Relaxed surfaces of Nb3O (R-3c)

Miller indices refer to the conventional cell with roughly a = 5.3 Å, c = 15.1 Å. A slab's termination, or an adsorbate's site, needn't be the most stable one. Unless it was free, the lattice is the bulk crystal's, which may come from another functional.

A (11-23) slab (60 Nb and 20 O atoms), relaxed in r2SCAN:
80
Lattice="5.8479 0 0 -1.1497 17.5393 0 0 0 26.3883" pbc="T T F"
O -0.579 15.479 7.395
O 3.588 0.232 8.303
O 0.141 8.934 8.303
Nb -0.049 4.193 8.382
Nb 3.517 15.77 8.393
Nb 0.556 16.767 8.435
Nb 2.449 13.115 8.475
Nb 2.694 2.257 8.614
Nb 0.975 6.761 8.601
Nb 5.056 10.941 8.635
Nb -0.118 13.895 8.61
Nb 5.496 1.107 8.719
Nb 3.316 5.195 8.664
Nb 4.09 7.967 8.653
Nb 2.047 9.705 8.7
O 3.187 11.365 9.387
O 0.884 2.648 9.463
Nb 3.619 0.183 10.563
Nb 0.125 8.938 10.597
Nb 1.906 14.821 10.748
Nb 4.291 2.985 10.809
Nb 1.561 4.205 10.795
O 3.445 5.137 10.828
Nb 0.827 11.756 10.757
Nb 3.942 12.963 10.799
O -0.007 13.889 10.758
Nb -0.891 16.054 10.808
Nb 5.375 6.03 10.853
Nb 2.569 7.229 10.878
Nb 1.133 1.305 11.053
Nb 3.474 10.078 11.054
O 2.92 16.326 11.997
O 0.531 7.548 12.063
Nb 0.054 13.892 12.904
Nb 3.526 5.122 12.976
Nb 5.09 0.344 13.179
O 1.15 1.259 13.194
Nb 3.057 2.173 13.21
Nb 0.196 3.387 13.212
Nb 4.416 7.927 13.203
Nb 1.582 9.113 13.213
O 3.499 10.028 13.194
Nb -0.432 10.943 13.176
Nb 2.582 12.129 13.186
Nb 0.954 16.669 13.177
Nb 3.472 14.934 13.412
Nb 1.096 6.164 13.484
O 0.619 12.508 14.326
O 4.077 3.731 14.392
Nb 1.167 1.212 15.335
Nb 3.523 9.979 15.335
Nb 4.428 12.828 15.51
Nb 1.623 14.027 15.535
Nb 2.041 4.002 15.58
Nb 5.092 5.235 15.64
O 1.157 6.168 15.63
Nb 3.055 7.093 15.589
Nb 0.322 8.3 15.631
O 3.552 14.919 15.56
Nb -0.411 15.851 15.594
Nb 2.707 17.071 15.579
Nb 4.528 2.334 15.826
Nb 1.025 11.118 15.791
O 0.265 17.409 16.925
O 3.811 8.691 17.001
Nb 2.651 1.41 17.669
Nb 4.951 10.351 17.688
Nb 2.907 12.09 17.735
Nb 3.681 14.862 17.724
Nb 5.453 0.26 17.775
Nb 1.268 6.162 17.778
Nb 1.942 9.115 17.753
Nb 0.175 13.296 17.787
Nb 4.548 6.941 17.913
Nb 0.594 3.289 17.954
Nb 3.48 4.286 17.995
Nb 1.199 15.864 18.006
O 4.56 2.285 18.085
O 1.008 11.122 18.086
O 1.729 4.577 18.993

A (11-23) slab (30 Nb and 10 O atoms), relaxed in r2SCAN with the first 16 atoms held:
40
Lattice="5.8479 0 0 2.3491 8.7696 0 0 0 25.4581" pbc="T T F"
Nb 5.371 6.394 10.642
Nb 3.786 0.59 10.698
Nb 4.55 3.443 10.698
O 3.499 5.329 10.873
Nb 0.862 1.298 11.047
Nb 2.447 7.214 11.047
Nb 1.627 4.264 11.103
O 6.423 7.678 12.033
Nb 3.022 2.323 12.964
Nb 3.786 5.289 13.019
Nb 4.55 8.142 13.019
O 1.15 1.259 13.194
Nb 5.125 0.194 13.425
Nb 5.946 3.144 13.369
Nb 6.71 5.997 13.369
O 4.074 3.608 14.355
O 2.964 7.004 7.509
O 3.478 0.58 8.337
Nb 7.037 7.443 8.426
Nb 6.147 4.812 8.645
Nb 4.07 8.245 8.637
Nb 5.403 1.422 8.676
Nb 3.285 5.403 8.699
Nb 2.513 2.456 8.888
O 6.464 2.956 9.661
Nb 1.236 1.093 15.359
Nb 2.138 3.982 15.45
Nb 3.063 6.961 15.533
O 7.035 5.991 15.584
Nb 6.201 8.062 15.639
Nb 5.137 5.016 15.677
Nb 4.426 2.109 15.788
O 3.757 8.536 16.973
Nb 5.403 0.163 17.747
Nb 2.574 1.399 17.704
Nb 6.356 3.17 17.685
Nb 3.56 4.305 17.834
Nb 7.189 5.922 17.76
Nb 4.656 6.876 17.901
O 4.497 2.182 18.084

A (10-14) slab (24 Nb and 8 O atoms), relaxed in r2SCAN:
32
Lattice="5.2417 0 0 0 7.8532 0 0 0 25.3394" pbc="T T F"
Nb 0.619 1.447 7.901
Nb 4.622 5.374 7.901
O 2.523 0.553 8.313
O 2.718 4.479 8.313
Nb 3.401 2.469 8.512
Nb 1.841 6.396 8.512
Nb 0.956 3.694 9.272
Nb 4.286 7.621 9.272
Nb 1.721 0.815 10.368
Nb 3.52 4.742 10.368
Nb 4.415 1.98 11.126
Nb 0.826 5.906 11.126
O 0.074 3.898 11.256
O 5.167 7.825 11.256
Nb 1.886 3.141 12.132
Nb 3.356 7.067 12.132
Nb 0.735 0.358 13.207
Nb 4.506 4.285 13.207
O 2.695 3.527 14.083
O 2.546 7.454 14.083
Nb 3.447 1.519 14.214
Nb 1.795 5.446 14.214
Nb 0.899 2.683 14.971
Nb 4.342 6.61 14.971
Nb 3.577 3.731 16.068
Nb 1.665 7.658 16.068
Nb 4.462 1.03 16.827
Nb 0.78 4.956 16.827
O 0.097 2.946 17.026
O 5.144 6.873 17.026
Nb 2.001 2.051 17.438
Nb 3.24 5.978 17.438

A (10-10) slab (42 Nb and 14 O atoms), relaxed in r2SCAN:
56
Lattice="5.2417 0 0 0 15.012 0 0 0 23.9314" pbc="T T F"
O 5.159 4.943 7.448
O 0.082 12.449 7.448
Nb 1.489 1.156 7.633
Nb 1.593 6.244 7.617
Nb 3.753 8.662 7.633
Nb 3.649 13.75 7.617
Nb 3.412 3.956 7.712
Nb 1.83 11.462 7.712
Nb 4.221 6.327 8.822
Nb 1.021 13.833 8.822
Nb 4.266 1.149 8.883
O 2.535 2.473 8.916
Nb 0.976 8.655 8.883
O 2.707 9.979 8.916
Nb 0.733 3.72 9.002
Nb 4.509 11.226 9.002
Nb 1.752 6.186 10.314
Nb 3.49 13.692 10.314
O 0.044 7.494 10.446
O 5.197 15 10.446
Nb 1.781 1.187 10.514
Nb 3.452 3.632 10.541
Nb 3.46 8.693 10.514
Nb 1.79 11.138 10.541
Nb 4.406 6.179 11.889
Nb 0.836 13.685 11.889
Nb 4.41 1.251 11.966
Nb 0.836 3.829 12.042
O 2.621 5.004 11.966
Nb 0.832 8.757 11.966
Nb 4.406 11.335 12.042
O 2.621 12.51 11.966
Nb 1.781 1.315 13.417
Nb 1.79 6.376 13.39
Nb 3.46 8.821 13.417
Nb 3.452 13.882 13.39
O 5.197 2.514 13.486
O 0.044 10.02 13.486
Nb 3.49 3.822 13.617
Nb 1.752 11.328 13.617
Nb 4.509 6.288 14.93
Nb 0.733 13.794 14.93
O 2.535 0.029 15.016
Nb 4.266 1.353 15.048
O 2.707 7.535 15.016
Nb 0.976 8.859 15.048
Nb 1.021 3.681 15.11
Nb 4.221 11.186 15.11
Nb 1.83 6.052 16.22
Nb 3.412 13.558 16.22
Nb 1.489 1.346 16.298
Nb 3.649 3.764 16.315
Nb 3.753 8.852 16.298
Nb 1.593 11.27 16.315
O 0.082 5.065 16.484
O 5.159 12.571 16.484

A (10-11) slab (36 Nb and 12 O atoms), relaxed in r2SCAN:
48
Lattice="5.2417 0 0 0 10.4555 0 0 0 27.8153" pbc="T T F"
Nb 1.559 0.181 7.722
O 2.58 1.889 8.361
O 5.219 7.17 8.468
Nb 3.378 8.339 8.58
Nb 0.732 3.058 8.67
Nb 4.325 0.695 8.847
Nb 1.614 6.039 8.853
Nb 0.85 8.736 9.601
Nb 3.386 3.443 9.651
Nb 4.381 6.267 10.177
Nb 1.819 1.064 10.287
O 2.623 5.209 10.609
O 0.003 10.435 10.681
Nb 0.847 4.135 11.07
Nb 3.497 9.316 11.071
Nb 4.482 1.688 11.677
Nb 1.855 6.9 11.661
Nb 3.486 4.483 12.54
Nb 0.899 9.698 12.549
O 0.06 3.246 12.857
O 2.686 8.459 12.857
Nb 1.899 2.08 13.11
Nb 4.531 7.293 13.102
Nb 0.94 4.906 13.908
Nb 3.588 10.134 13.908
Nb 4.531 2.519 14.713
Nb 1.899 7.732 14.705
O 2.686 1.353 14.958
O 0.06 6.566 14.959
Nb 0.899 0.115 15.266
Nb 3.486 5.329 15.276
Nb 4.482 8.125 16.138
Nb 1.855 2.913 16.155
Nb 3.497 0.496 16.745
Nb 0.847 5.678 16.745
O 0.003 9.833 17.134
O 2.623 4.604 17.206
Nb 1.819 8.749 17.528
Nb 4.381 3.546 17.639
Nb 0.85 1.077 18.214
Nb 3.386 6.37 18.164
Nb 1.614 3.774 18.962
Nb 4.325 9.117 18.968
Nb 0.732 6.755 19.146
Nb 3.378 1.473 19.235
O 5.219 2.642 19.347
O 2.58 7.923 19.454
Nb 1.559 9.631 20.094

A (20-25) slab (72 Nb and 24 O atoms), relaxed in r2SCAN:
96
Lattice="5.2417 0 0 0 25.0917 0 0 0 25.6434" pbc="T T F"
O 4.742 0.113 7.289
Nb 4.255 1.879 8.122
Nb 3.427 24.028 8.143
Nb 3.196 4.858 8.22
Nb 0.602 17.214 8.199
O 5.095 3.822 8.285
Nb 1.568 14.21 8.252
O 2.536 16.213 8.264
Nb 1.451 11.342 8.404
Nb 1.811 8.696 8.686
Nb 4.456 21.37 8.756
Nb 3.355 18.165 8.906
Nb 0.692 5.687 8.999
Nb 0.778 24.89 9.04
Nb 1.592 2.85 9.094
Nb 4.237 15.266 9.115
O 2.696 20.22 9.114
O 0.056 7.722 9.205
Nb 3.571 12.542 9.45
Nb 4.366 9.622 9.65
Nb 1.753 22.041 9.716
Nb 0.918 19.268 9.813
Nb 3.501 6.882 9.946
O 2.481 24.025 10.034
O 0.098 11.45 10.119
Nb 3.355 0.838 10.415
Nb 4.318 3.677 10.399
Nb 1.746 16.144 10.362
Nb 0.863 13.349 10.655
Nb 4.297 23.108 10.768
O 2.472 2.676 11.047
Nb 1.821 10.455 10.976
O 5.155 15.186 11.105
Nb 3.533 20.081 11.129
Nb 0.948 7.647 11.24
Nb 4.445 17.183 11.324
Nb 1.811 4.705 11.371
Nb 0.677 1.701 11.717
O 0.095 19.072 11.801
O 2.734 6.561 11.927
Nb 3.346 14.296 11.855
Nb 1.607 24.037 11.991
Nb 4.489 11.4 12.184
Nb 0.844 21.052 12.186
Nb 3.667 8.492 12.396
Nb 1.917 18.105 12.511
Nb 4.576 5.589 12.595
O 5.15 22.914 12.74
O 2.713 10.391 12.903
Nb 3.287 2.624 13.049
Nb 0.704 15.199 13.133
Nb 4.195 24.812 13.248
Nb 1.777 12.252 13.457
Nb 3.373 21.904 13.46
O 5.129 1.651 13.716
Nb 1.014 9.267 13.652
O 2.526 14.232 13.842
Nb 4.517 19.008 13.788
Nb 1.943 6.512 13.927
Nb 0.809 3.508 14.272
Nb 3.417 16.121 14.319
Nb 1.673 0.566 14.403
Nb 4.33 13.223 14.514
O 2.707 18.118 14.538
O 0.149 5.536 14.596
Nb 0.799 22.849 14.667
Nb 3.565 10.196 14.876
Nb 1.758 19.955 14.989
Nb 3.544 4.536 15.245
Nb 4.508 7.374 15.228
Nb 0.875 17.16 15.282
O 2.523 21.854 15.525
O 0.14 9.279 15.61
Nb 4.362 1.33 15.698
Nb 1.703 14.037 15.83
Nb 0.868 11.263 15.928
Nb 3.497 23.682 15.993
Nb 4.291 20.762 16.193
O 2.564 0.491 16.438
Nb 1.029 5.363 16.549
O 5.167 13.084 16.529
Nb 3.626 18.038 16.528
Nb 1.929 2.525 16.645
Nb 1.842 8.414 16.603
Nb 4.507 15.139 16.737
Nb 3.406 11.934 16.888
Nb 0.81 24.608 16.957
Nb 1.17 21.962 17.24
Nb 4.667 3.354 17.423
O 2.768 4.391 17.358
Nb 2.019 16.09 17.445
O 0.084 17.091 17.38
Nb 1.053 19.094 17.391
Nb 3.607 6.334 17.521
Nb 4.435 9.276 17.5
O 3.121 8.1 18.355
